Relaxed surfaces of CaNiCo2O6 (C2/m)

Miller indices refer to the conventional cell with roughly a = 4.9 Å, b = 8.4 Å, c = 5.6 Å, beta = 106.9°. A slab's termination, or an adsorbate's site, needn't be the most stable one. Unless it was free, the lattice is the bulk crystal's, which may come from another functional.

A (131) slab (6 Ca, 12 Co, 6 Ni and 36 O atoms), relaxed in r2SCAN+rVV10:
60
Lattice="6.8772 0 0 -3.4472 7.6263 0 0 0 25.8166" pbc="T T F"
O 2.235 0.986 7.492
O 1.057 3.553 7.542
O -0.102 6.093 7.502
Ni -0.58 4.343 7.741
Ca 4.431 0.478 7.815
Co 0.62 1.809 7.767
Co -1.718 6.868 7.785
O 6.848 0.015 7.914
O 5.728 2.523 7.877
O -2.28 5.083 7.913
O 0.566 1.791 9.587
O -0.565 4.319 9.606
O -1.726 6.89 9.607
Ca 1.782 3.86 9.68
Ni 0.005 0.008 9.791
Co -1.141 2.551 9.792
Co -2.261 5.089 9.793
O 5.173 0.752 9.974
O 4.02 3.305 9.996
O 2.894 5.857 9.994
O 0.045 0.016 11.675
O -1.13 2.559 11.689
O -2.275 5.087 11.702
Co 5.19 0.761 11.866
Ni 4.034 3.306 11.869
Co 2.887 5.851 11.882
Ca -1.133 7.112 11.905
O 2.328 4.053 12.035
O 3.472 1.52 12.06
O 1.159 6.604 12.073
O 4.066 3.309 13.743
O 5.2 0.766 13.756
O 2.896 5.859 13.781
Ca -0.52 2.8 13.912
Co 2.338 4.062 13.934
Ni 1.19 6.606 13.948
Co 3.481 1.525 13.951
O 1.749 2.27 14.142
O 0.622 4.826 14.115
O -0.523 7.354 14.127
O 3.498 1.534 15.842
O 2.33 4.056 15.822
O 1.205 6.607 15.82
Ni 1.789 2.278 16.025
Co 0.608 4.823 16.023
Co -0.512 7.361 16.025
Ca 3.442 6.053 16.137
O 1.229 0.495 16.23
O 0.073 3.022 16.21
O -1.088 5.593 16.211
O 1.824 2.271 17.902
O 0.627 4.83 17.904
O -0.503 7.39 17.939
Co 1.174 0.477 18.05
Ca 4.24 1.808 18.002
Co 0.065 3.044 18.031
Ni -1.073 5.569 18.075
O -0.441 1.3 18.325
O -1.551 3.819 18.315
O -2.71 6.359 18.275

A (10-1) slab (5 Ca, 10 Co, 5 Ni and 30 O atoms), relaxed in r2SCAN+rVV10:
50
Lattice="6.3096 0 0 0 8.3614 0 0 0 23.657" pbc="T T F"
O 5.112 1.364 7.48
O 5.13 4.181 7.52
O 5.112 6.998 7.48
Ni 6.284 0 7.736
Co 6.267 2.784 7.742
Co 6.267 5.578 7.742
Ca 3.282 0 7.786
O 1.27 1.362 7.844
O 1.27 6.999 7.844
O 1.198 4.181 7.91
O 0.018 0 9.599
O 6.288 2.788 9.568
O 6.288 5.573 9.568
Ca 4.334 4.181 9.661
Co 1.246 1.398 9.758
Ni 1.223 4.181 9.772
Co 1.246 6.963 9.758
O 2.483 2.806 9.94
O 2.483 5.556 9.94
O 2.508 0 9.955
O 1.247 1.376 11.657
O 1.251 4.181 11.679
O 1.247 6.986 11.657
Ni 2.51 0 11.829
Ca 5.664 0 11.829
Co 2.51 2.783 11.829
Co 2.51 5.578 11.829
O 3.772 1.376 12
O 3.768 4.181 11.978
O 3.772 6.986 12
O 2.511 0 13.702
O 2.536 2.806 13.717
O 2.536 5.556 13.717
Co 3.773 1.398 13.899
Ni 3.796 4.181 13.885
Co 3.773 6.963 13.899
Ca 0.685 4.181 13.996
O 5.001 0 14.058
O 5.04 2.788 14.089
O 5.04 5.573 14.089
O 3.821 4.181 15.747
O 3.749 1.362 15.813
O 3.749 6.999 15.813
Ca 1.737 0 15.871
Ni 5.045 0 15.921
Co 5.061 2.784 15.915
Co 5.061 5.578 15.915
O 6.199 4.181 16.137
O 6.216 1.364 16.177
O 6.216 6.998 16.177

A (010) slab (3 Ca, 6 Co, 3 Ni and 18 O atoms), relaxed in r2SCAN+rVV10:
30
Lattice="4.8335 0 0 -1.5576 5.3925 0 0 0 26.1847" pbc="T T F"
Co 2.417 0 7.621
O 0.903 0.987 7.566
O 2.373 4.405 7.566
Ni 0 0 8.867
O 3.251 0.966 8.895
Ca 1.638 2.696 8.945
O 0.024 4.427 8.895
Co 2.417 0 10.325
O 0.804 0.988 10.299
O 2.472 4.405 10.299
Co 0 0 11.685
O 3.219 0.984 11.713
O 0.057 4.409 11.713
Ni 2.417 0 13.092
O 0.812 0.975 13.092
Ca -0.779 2.696 13.092
O 2.464 4.417 13.092
Co 0 0 14.5
O 3.219 0.984 14.472
O 0.057 4.409 14.472
Co 2.417 0 15.86
O 0.804 0.988 15.886
O 2.472 4.405 15.886
Ca 1.638 2.696 17.239
Ni 0 0 17.318
O 3.251 0.966 17.289
O 0.024 4.427 17.289
Co 2.417 0 18.564
O 0.903 0.987 18.619
O 2.373 4.405 18.619

A (001) slab (6 Ca, 12 Co, 6 Ni and 36 O atoms), relaxed in r2SCAN+rVV10:
60
Lattice="4.8335 0 0 0 8.3614 0 0 0 31.1976" pbc="T T F"
Ca 0.748 4.181 7.828
O 1.609 0 9.23
O 4.042 1.399 9.228
O 1.607 2.801 9.206
O 3.982 4.181 9.215
O 1.607 5.561 9.206
O 4.042 6.963 9.228
Ni 0.004 0 10.168
Co 2.423 1.378 10.177
Co 4.818 2.759 10.227
Ni 2.403 4.181 10.238
Co 4.818 5.603 10.227
Co 2.423 6.983 10.177
O 3.216 0 11.16
O 0.802 1.371 11.18
O 3.212 2.8 11.198
O 0.811 4.181 11.198
O 3.212 5.562 11.198
O 0.802 6.99 11.18
Ca 1.634 0 12.886
Ca 4.059 4.181 12.916
O 0.049 0 14.623
O 2.473 1.377 14.61
O 0.056 2.805 14.614
O 2.464 4.181 14.627
O 0.056 5.557 14.614
O 2.473 6.985 14.61
Ni 3.276 0 15.595
Co 0.86 1.402 15.597
Co 3.275 2.779 15.6
Ni 0.859 4.181 15.603
Co 3.275 5.582 15.6
Co 0.86 6.96 15.597
O 1.671 0 16.57
O 4.079 1.376 16.583
O 1.662 2.804 16.587
O 4.086 4.181 16.575
O 1.662 5.557 16.587
O 4.079 6.985 16.583
Ca 0.076 0 18.282
Ca 2.501 4.181 18.311
O 3.324 0 19.999
O 0.923 1.381 20
O 3.333 2.809 20.017
O 0.919 4.181 20.038
O 3.333 5.552 20.017
O 0.923 6.98 20
Ni 1.732 0 20.96
Co 4.151 1.422 20.971
Co 1.712 2.802 21.021
Ni 4.131 4.181 21.029
Co 1.712 5.559 21.021
Co 4.151 6.939 20.971
O 0.153 0 21.983
O 2.528 1.38 21.992
O 0.093 2.782 21.97
O 2.526 4.181 21.968
O 0.093 5.579 21.97
O 2.528 6.981 21.992
Ca 3.387 0 23.37
